Relaxed surfaces of LiSrAsO4 (P63)

Miller indices refer to the conventional cell with roughly a = 7.9 Å, c = 10.7 Å. A slab's termination, or an adsorbate's site, needn't be the most stable one. Unless it was free, the lattice is the bulk crystal's, which may come from another functional.

A (10-11) slab (12 As, 12 Li, 48 O and 12 Sr atoms), relaxed in r2SCAN with the first 34 atoms held:
84
Lattice="7.8473 0 0 3.9236 12.6608 0 0 0 26.6625" pbc="T T F"
O 4.218 5.376 11.244
O 1.343 2.929 11.519
O 6.471 2.96 11.47
Li 6.8 10.732 11.667
Sr 6.007 7.082 11.799
Sr 7.948 0.682 11.908
Sr 9.788 6.988 11.947
As 3.924 0.978 11.998
O 7.847 5.31 12.069
As 3.924 9.614 12.122
O 5.31 0.045 12.342
O 2.545 0.037 12.354
Li 4.971 3.953 12.373
O 3.924 2.416 12.913
O 3.924 11.032 13.025
O 3.89 8.245 13.113
Li 2.291 3.409 13.229
O 7.553 10.313 13.434
O 7.847 7.534 13.484
O 2.537 5.401 13.874
O 5.302 5.408 13.862
O 7.847 0.596 14.44
As 7.847 8.954 14.388
Sr 7.746 5.278 14.635
Sr 9.83 11.633 14.597
Sr 5.763 11.539 14.744
Li 4.509 2.435 14.759
O 1.181 3.1 14.821
As 3.924 5.485 14.865
Li 3.338 8.603 15.015
O 3.957 0.561 15.241
O 9.323 9.215 15.16
As 7.847 2.016 15.343
O 6.372 2.826 15.252
O 3.966 11.387 7.661
O 7.78 1.596 7.812
O 9.278 8.835 8.426
O 6.486 9.3 8.354
As 0.064 0.088 8.579
O 4.057 4.092 8.737
Sr 4.057 9.189 8.657
Li 8.832 6.961 8.892
Sr 1.969 2.742 9.023
Sr 5.829 2.46 9.083
O 4.692 6.865 9.092
As 7.863 9.231 9.274
O 1.466 0.301 9.539
O 7.756 4.098 9.469
Li 7.075 12.259 9.542
As 3.824 5.537 9.599
O 2.155 5.799 9.65
O 6.679 0.097 9.784
O 7.947 10.723 10.133
O 3.902 1.344 10.338
O 7.841 7.905 10.392
Li 9.597 11.347 10.7
As 7.835 3.907 11.131
O 10.466 9.548 11.078
O 5.348 9.528 11.233
O 6.675 8.913 15.614
O 3.864 6.901 15.823
O 3.961 4.129 15.928
O 3.932 10.347 16.005
Li 5.526 7.536 16.541
O 9.169 5.851 16.843
As 3.86 0.328 16.928
O 6.464 5.813 16.891
O 8.1 1.754 17.014
Li 2.439 7.386 17.078
O 6.371 12.102 17.2
Sr 2.045 3.5 17.288
O 9.016 11.927 17.39
Sr 5.833 3.451 17.523
Sr 7.667 9.535 17.732
As 3.946 9.909 17.653
Li 0.809 0.08 17.799
O 3.904 1.808 17.759
As 7.83 5.93 17.918
O 5.231 8.881 17.97
O 10.278 9.203 18.024
O 3.974 11.309 18.619
O 7.871 4.412 18.687
Li 10.037 11.285 18.748
O 7.892 7.339 18.776

A (11-20) slab (18 As, 18 Li, 72 O and 18 Sr atoms), relaxed in r2SCAN with the first 46 atoms held:
126
Lattice="10.6822 0 0 0 13.5919 0 0 0 27.2133" pbc="T T F"
Sr 5.185 10.24 11.523
Sr 10.526 3.527 11.624
Sr 5.185 3.269 11.666
Sr 10.526 10.148 11.767
Li 8.194 6.529 11.974
O 8.788 1.754 12.131
O 10.221 6.005 12.22
O 4.88 7.601 12.228
O 6.872 12.083 12.23
O 1.531 1.451 12.263
O 3.447 12.349 12.426
Li 2.853 8.077 12.559
Li 2.853 5.248 13.021
O 3.447 9.793 13.312
Sr 10.526 13.509 13.506
As 2.153 2.265 13.607
O 3.834 2.265 13.607
O 6.471 2.265 13.607
As 8.154 2.265 13.607
O 1.531 3.836 13.573
O 4.88 5.2 13.598
As 0.142 6.796 13.607
O 1.846 6.796 13.607
As 5.483 6.796 13.607
O 7.188 6.796 13.607
O 10.221 8.392 13.615
O 6.872 9.756 13.64
O 1.13 11.327 13.607
As 2.813 11.327 13.607
As 7.495 11.327 13.607
O 9.176 11.327 13.607
Sr 5.185 0.083 13.707
O 8.788 3.799 13.901
Li 8.194 8.344 14.192
Li 8.194 5.515 14.654
O 8.788 1.243 14.788
O 6.872 12.141 14.95
O 1.531 1.509 14.983
O 10.221 5.991 14.985
O 4.88 7.587 14.993
O 3.447 11.838 15.082
Li 2.853 7.063 15.24
Sr 5.185 3.444 15.446
Sr 10.526 10.323 15.547
Sr 5.185 10.065 15.59
Sr 10.526 3.352 15.69
Sr 10.604 10.404 7.911
Sr 10.608 3.269 8.074
O 6.8 5.437 8.303
O 8.995 8.603 8.277
O 10.216 12.82 8.312
O 4.816 0.736 8.414
O 2.371 3.035 8.404
O 1.317 8.405 8.359
Li 3.11 1.349 8.62
Li 8.298 12.491 8.67
O 3.473 5.631 8.794
As 2.588 4.389 9.423
O 9.135 4.564 9.525
O 1.871 0.037 9.634
As 7.419 4.583 9.583
O 0.936 4.804 9.581
O 6.51 9.104 9.641
As 8.161 9.196 9.626
Li 2.932 11.986 9.638
As 0.173 0.002 9.696
O 10.218 1.588 9.663
Sr 5.281 6.948 9.662
As 2.146 9.027 9.693
O 3.799 8.99 9.736
O 1.565 10.653 9.746
O 8.734 10.821 9.724
O 7.177 13.522 9.73
O 6.919 2.993 9.827
Sr 10.428 6.852 9.75
As 5.449 13.588 9.758
O 4.816 12.021 9.861
Li 8.075 1.581 10.288
O 3.041 4.029 11.011
O 6.923 5.424 10.995
O 8.828 8.376 10.961
Li 8.191 12.441 10.964
O 1.475 8.297 11.075
O 10.246 12.804 11.069
O 4.906 0.84 11.161
Li 2.9 0.365 11.367
Li 8.241 13.227 15.846
O 4.905 0.788 16.144
O 6.817 5.295 16.138
O 10.247 12.752 16.052
Li 2.85 1.151 16.249
O 1.582 8.168 16.218
O 8.382 9.563 16.202
O 3.487 5.216 16.252
Li 2.734 12.011 16.925
O 10.157 1.571 17.352
O 1.578 10.599 17.386
As 0.108 0.004 17.456
O 1.835 0.07 17.484
O 3.392 2.771 17.489
O 6.906 2.939 17.467
As 7.488 4.565 17.521
O 9.14 4.602 17.478
Sr 5.087 6.74 17.463
As 5.514 13.59 17.517
Li 8.274 1.606 17.575
As 2.82 4.395 17.588
O 1.169 4.487 17.572
Sr 10.622 6.644 17.551
O 6.277 8.788 17.632
As 2.078 9.009 17.63
O 4.877 12.004 17.551
O 7.212 13.555 17.579
O 3.794 9.028 17.689
As 7.929 9.203 17.79
O 8.814 7.961 18.419
Li 2.957 1.101 18.543
Li 8.451 12.243 18.593
O 7.712 10.557 18.809
O 10.157 12.856 18.799
O 4.875 0.772 18.901
O 3.654 4.989 18.937
O 6.658 5.187 18.855
O 1.459 8.155 18.911
Sr 5.267 10.323 19.139
Sr 5.263 3.187 19.302

A (10-11) slab (12 As, 12 Li, 48 O and 12 Sr atoms), relaxed in r2SCAN with the first 36 atoms held:
84
Lattice="7.8473 0 0 3.9236 12.6608 0 0 0 26.7523" pbc="T T F"
O 6.504 5.878 11.306
As 3.924 0.244 11.372
O 8.142 1.728 11.449
O 9.224 5.846 11.355
O 9.191 11.942 11.725
O 6.471 11.973 11.676
Li 2.876 7.085 11.873
Sr 2.084 3.434 12.005
Sr 7.948 9.695 12.113
Sr 5.864 3.34 12.152
As 3.924 9.991 12.204
O 3.924 1.662 12.274
As 7.847 5.966 12.328
O 5.31 9.058 12.547
Li 1.047 0.305 12.578
O 10.393 9.05 12.559
O 3.924 11.429 13.119
O 7.847 7.384 13.23
O 7.814 4.597 13.318
Li 10.138 12.422 13.434
O 3.629 6.665 13.639
O 3.924 3.886 13.689
O 1.378 1.76 14.067
O 6.461 1.753 14.079
As 3.924 5.306 14.593
O 7.847 9.609 14.645
Sr 3.823 1.63 14.841
Sr 5.907 7.985 14.802
Sr 9.687 7.891 14.949
Li 4.509 11.448 14.965
O 9.028 12.113 15.027
As 7.847 1.837 15.071
Li 7.262 4.955 15.22
O 5.399 5.567 15.365
O 3.957 9.574 15.447
O 6.372 11.839 15.457
O 7.936 7.758 7.802
O 7.783 10.633 8.06
O 2.555 5.541 8.339
O 5.406 5.473 8.476
Li 2.361 3.756 8.654
As 7.904 9.089 8.768
O 0.144 0.431 8.933
Sr 7.788 5.658 8.969
O 8.638 3.179 9.213
As 3.96 5.57 9.283
Sr 5.816 11.417 9.341
Sr 9.852 11.667 9.282
Li 4.452 2.393 9.453
O 3.859 0.553 9.697
O 9.3 9.28 9.736
As 7.765 1.863 9.807
O 6.143 2.251 9.817
Li 3.136 8.597 9.825
O 6.65 9.041 9.942
O 3.745 4.036 10.132
O 3.929 6.955 10.286
O 3.89 10.341 10.515
Li 5.594 7.647 11.008
As 7.837 11.02 15.556
O 2.75 5.263 15.784
O 7.829 3.254 15.982
O 7.873 0.458 16.078
O 7.832 6.722 16.128
Li 1.64 3.946 16.834
O 5.27 2.11 16.979
O 2.569 2.105 17.05
As 3.871 9.3 17.131
O 8.069 10.771 17.215
Li 6.455 3.591 17.304
O 5.067 8.171 17.418
O 10.217 8.571 17.37
Sr 9.924 12.424 17.543
As 7.818 6.264 17.826
Sr 5.881 12.388 17.789
O 3.982 10.803 17.936
O 6.442 5.279 18.015
Sr 3.961 5.932 18.042
As 3.943 2.228 18.077
O 9.214 5.338 18.092
Li 8.542 9.031 18.077
O 7.753 7.613 18.788
O 3.995 0.718 18.862
O 4.004 3.631 18.927

A (10-10) slab (12 As, 12 Li, 48 O and 12 Sr atoms), relaxed in r2SCAN:
84
Lattice="7.8473 0 0 0 10.6822 0 0 0 32.1844" pbc="T T F"
O 5.153 4.832 8.01
O 3.71 7.08 9.09
As 4.154 5.445 9.208
Sr 7.312 4.88 9.356
Li 2.351 8.163 9.45
O 2.781 4.557 9.655
O 5.341 5.55 10.473
Li 2.981 2.957 10.628
O 1.227 8.975 10.625
Li 4.851 7.439 10.701
O 6.569 1.387 10.845
O 1.586 1.708 11.017
O 6.269 8.621 11.136
O 0.168 6.498 11.332
O 7.772 3.818 11.538
As 0.012 8.185 11.484
As 0.035 2.111 11.56
O 3.763 3.589 12.29
O 3.829 6.863 12.294
Sr 1.829 5.184 12.691
Sr 5.987 5.276 12.747
Sr 5.993 10.492 12.838
Sr 1.933 10.583 12.78
O 0.24 8.728 13.085
O 0.01 1.552 13.186
O 3.961 1.168 13.716
As 3.972 2.857 13.796
As 3.846 7.545 13.828
O 3.878 9.231 13.769
O 5.416 3.461 14.423
Li 7.275 2.844 14.534
O 0.013 4.922 14.491
O 2.498 6.92 14.632
O 5.201 6.946 14.659
O 2.75 3.459 14.798
Li 1.007 8.195 14.802
O 1.364 10.245 15.288
O 6.453 10.244 15.314
Li 6.18 8.205 15.862
Sr 3.874 10.57 15.986
As 7.839 0.174 16.096
O 0.027 1.872 16.097
As 0.008 5.515 16.088
O 7.82 7.213 16.088
Sr 3.973 5.229 16.198
Li 1.668 2.864 16.322
O 1.394 4.903 16.871
O 6.483 4.904 16.896
Li 6.84 2.854 17.382
O 5.097 8.8 17.386
O 2.646 1.605 17.526
O 5.349 1.579 17.553
Li 0.572 8.185 17.651
O 7.834 10.263 17.693
O 2.431 8.802 17.761
As 4.001 2.204 18.357
O 3.969 3.89 18.415
As 3.875 8.198 18.388
O 3.886 6.51 18.469
O 7.837 6.894 18.999
O 7.607 3.387 19.1
Sr 1.854 5.151 19.347
Sr 5.915 5.242 19.405
Sr 1.86 10.617 19.437
Sr 6.019 10.525 19.493
O 4.019 1.522 19.89
O 4.084 8.931 19.894
As 7.813 7.452 20.624
O 0.075 9.159 20.647
As 7.835 2.844 20.701
O 7.679 1.157 20.852
O 1.578 3.279 21.048
O 6.261 7.049 21.167
O 1.278 6.729 21.34
Li 2.996 2.097 21.483
O 6.62 3.634 21.559
Li 4.867 8.298 21.557
O 2.506 0.209 21.712
O 5.067 9.898 22.529
Li 5.497 2.822 22.735
Sr 0.536 10.221 22.828
As 3.693 0.104 22.977
O 4.138 1.739 23.095
O 2.695 10.174 24.174
